Relaxed point defects in W35C37 (P-6m2)

Each is one defect in a periodic cell, named by the atoms that it adds and removes. Nearby atoms may have rearranged, and its site needn't be the most stable one. Unless it was free, the lattice is the bulk crystal's, which may come from another functional.

One interstitial H atom (C74HW70), relaxed in r2SCAN with the lattice free:
145
Lattice="0 0 -5.6768 -8.7117 -15.0831 0 -8.7117 15.0831 0" pbc="T T T"
C -8.711 -15.07 -4.286
C -8.711 -13.597 -4.289
C -10.154 -10.939 -4.271
C -7.269 -10.939 -4.271
C -11.612 -8.394 -4.273
C -8.711 -8.402 -4.273
C -5.811 -8.394 -4.273
C -13.073 -5.864 -4.272
C -10.164 -5.872 -4.273
C -7.258 -5.872 -4.273
C -4.35 -5.864 -4.272
C -11.625 -3.35 -4.273
C -8.711 -3.355 -4.272
C -5.798 -3.35 -4.273
C -14.54 -3.327 -4.278
C -2.883 -3.327 -4.278
C -13.099 -0.833 -4.271
C -10.17 -0.84 -4.273
C -7.253 -0.84 -4.273
C -4.324 -0.833 -4.271
C -16.124 -0.74 -4.272
C -1.299 -0.74 -4.272
C -14.534 1.66 -4.273
C -11.623 1.671 -4.272
C -8.711 1.67 -4.272
C -5.799 1.671 -4.272
C -2.889 1.66 -4.273
C -13.074 4.178 -4.273
C -10.165 4.185 -4.273
C -7.258 4.185 -4.273
C -4.349 4.178 -4.273
C -11.617 6.699 -4.272
C -8.711 6.701 -4.273
C -5.806 6.699 -4.272
C -10.163 9.221 -4.272
C -7.26 9.221 -4.272
C -8.711 11.73 -4.283
W -8.711 -10.088 -2.854
W -5.823 -10.081 -2.854
W -10.162 -7.554 -2.854
W -7.261 -7.554 -2.854
W -4.359 -7.546 -2.854
W -11.619 -5.028 -2.854
W -8.711 -5.033 -2.854
W -5.804 -5.028 -2.854
W -2.894 -5.011 -2.854
W -13.081 -2.508 -2.854
W -10.167 -2.516 -2.854
W -7.256 -2.516 -2.854
W -4.342 -2.508 -2.854
W -1.435 -2.487 -2.854
W -14.564 0.003 -2.854
W -11.636 -0.007 -2.854
W -8.711 -0.006 -2.854
W -5.786 -0.007 -2.854
W -2.859 0.003 -2.854
W -15.995 2.457 -2.854
W -13.072 2.506 -2.854
W -10.167 2.506 -2.854
W -7.256 2.506 -2.854
W -4.351 2.506 -2.854
W -1.428 2.457 -2.854
W -11.62 5.022 -2.854
W -8.711 5.023 -2.854
W -5.803 5.022 -2.854
W -2.888 5.002 -2.854
W -10.165 7.541 -2.854
W -7.257 7.541 -2.854
W -4.353 7.537 -2.854
W -8.711 10.053 -2.854
W -5.817 10.072 -2.854
W -7.276 12.596 -2.854
H -8.711 13.586 -2.854
C -8.711 -15.07 -1.421
C -8.711 -13.597 -1.418
C -10.154 -10.939 -1.436
C -7.269 -10.939 -1.436
C -11.612 -8.394 -1.434
C -8.711 -8.402 -1.434
C -5.811 -8.394 -1.434
C -13.073 -5.864 -1.435
C -10.164 -5.872 -1.434
C -7.258 -5.872 -1.434
C -4.35 -5.864 -1.435
C -11.625 -3.35 -1.434
C -8.711 -3.355 -1.435
C -5.798 -3.35 -1.434
C -14.54 -3.327 -1.43
C -2.883 -3.327 -1.43
C -13.099 -0.833 -1.436
C -10.17 -0.84 -1.434
C -7.253 -0.84 -1.434
C -4.324 -0.833 -1.436
C -16.124 -0.74 -1.435
C -1.299 -0.74 -1.435
C -14.534 1.66 -1.434
C -11.623 1.671 -1.435
C -8.711 1.67 -1.435
C -5.799 1.671 -1.435
C -2.889 1.66 -1.434
C -13.074 4.178 -1.434
C -10.165 4.185 -1.434
C -7.258 4.185 -1.434
C -4.349 4.178 -1.434
C -11.617 6.699 -1.435
C -8.711 6.701 -1.434
C -5.806 6.699 -1.435
C -10.163 9.221 -1.435
C -7.26 9.221 -1.435
C -8.711 11.73 -1.425
W -8.711 -10.089 -0.015
W -5.823 -10.081 -0.015
W -10.162 -7.554 -0.015
W -7.261 -7.554 -0.015
W -4.358 -7.545 -0.015
W -14.526 -5.013 -0.015
W -11.619 -5.03 -0.015
W -8.711 -5.033 -0.015
W -5.804 -5.03 -0.015
W -2.897 -5.013 -0.015
W -13.084 -2.505 -0.015
W -10.167 -2.517 -0.015
W -7.256 -2.517 -0.015
W -4.339 -2.505 -0.015
W -14.561 0.001 -0.015
W -11.635 -0.007 -0.015
W -8.711 -0.006 -0.015
W -5.788 -0.007 -0.015
W -2.862 0.001 -0.015
W -15.989 2.462 -0.015
W -13.072 2.505 -0.015
W -10.166 2.506 -0.015
W -7.257 2.506 -0.015
W -4.351 2.505 -0.015
W -1.434 2.462 -0.015
W -11.621 5.022 -0.015
W -8.711 5.023 -0.015
W -5.802 5.022 -0.015
W -2.888 5.002 -0.015
W -10.165 7.541 -0.015
W -7.258 7.541 -0.015
W -4.353 7.538 -0.015
W -8.711 10.057 -0.015
W -10.135 12.612 -0.015
W -7.288 12.612 -0.015
